Relaxed point defects in InGa7Sb8 (F-43m)

Each is one defect in a periodic cell, named by the atoms that it adds and removes. Nearby atoms may have rearranged, and its site needn't be the most stable one. Unless it was free, the lattice is the bulk crystal's, which may come from another functional.

One interstitial Li atom (Ga28In4LiSb32), relaxed in r2SCAN+rVV10 with the lattice free:
65
Lattice="-0.0025 0.0025 -12.36 12.36 0.0025 0.0025 12.3551 -12.3551 -12.3551" pbc="T T T"
Ga 21.641 -12.348 -21.624
Sb 13.905 -10.81 -20.083
Sb 20.14 -10.757 -20.136
In 18.529 -12.343 -18.539
Ga 9.263 -9.256 -18.547
Ga 15.449 -9.262 -18.547
Sb 10.849 -10.781 -17.027
Sb 7.725 -7.719 -16.996
Sb 16.936 -10.749 -16.942
Sb 13.961 -7.775 -16.943
Ga 15.449 -12.35 -15.459
Ga 21.683 -12.301 -15.499
Ga 18.537 -9.262 -15.459
Ga 9.285 -6.185 -15.463
Ga 12.369 -9.256 -15.441
Ga 15.443 -6.183 -15.441
Sb 13.96 -10.76 -13.957
Sb 16.947 -7.774 -13.957
Sb 7.782 -4.591 -13.96
Sb 20.085 -10.8 -13.901
Sb 10.818 -7.719 -13.903
Sb 13.906 -4.631 -13.903
Ga 9.284 -9.264 -12.355
Ga 15.444 -9.257 -12.364
Ga 12.374 -6.187 -12.367
Ga 15.451 -3.097 -12.355
In 12.364 -12.345 -12.347
Ga 18.493 -12.307 -12.309
In 18.532 -6.177 -12.347
Ga 9.326 -3.139 -12.308
Sb 10.767 -10.752 -10.754
Sb 16.971 -10.784 -10.786
Sb 7.782 -7.776 -10.764
Sb 13.907 -7.721 -10.814
Sb 10.851 -4.665 -10.785
Sb 16.938 -4.58 -10.754
Sb 1.603 -1.598 -10.767
Sb 7.728 -1.541 -10.807
Ga 12.372 -9.264 -9.266
Ga 18.549 -9.257 -9.259
Ga 9.266 -6.185 -9.261
Ga 15.451 -6.185 -9.266
Ga 6.179 -3.1 -9.269
Ga 12.372 -3.079 -9.261
Ga 3.086 -0.005 -9.264
Sb 10.767 -7.777 -7.779
Sb 13.964 -4.581 -7.779
Sb 4.589 -1.598 -7.781
Sb 16.999 -7.721 -7.723
Sb 7.727 -4.634 -7.724
Sb 10.821 -1.541 -7.724
Ga 6.192 -6.19 -6.192
In 12.369 -6.182 -6.184
Ga 3.085 -3.082 -6.19
Ga 9.287 -3.1 -6.189
Ga 0.017 -0.008 -6.194
Sb 16.97 -4.665 -4.667
Sb 10.771 -4.584 -4.586
Sb 7.784 -1.598 -4.595
Sb 1.548 -1.543 -4.638
Ga 6.133 -3.142 -3.144
Ga 12.374 -3.1 -3.102
Li 7.739 -1.553 -1.555
Sb 10.78 -1.598 -1.6
Sb 4.632 -1.544 -1.546
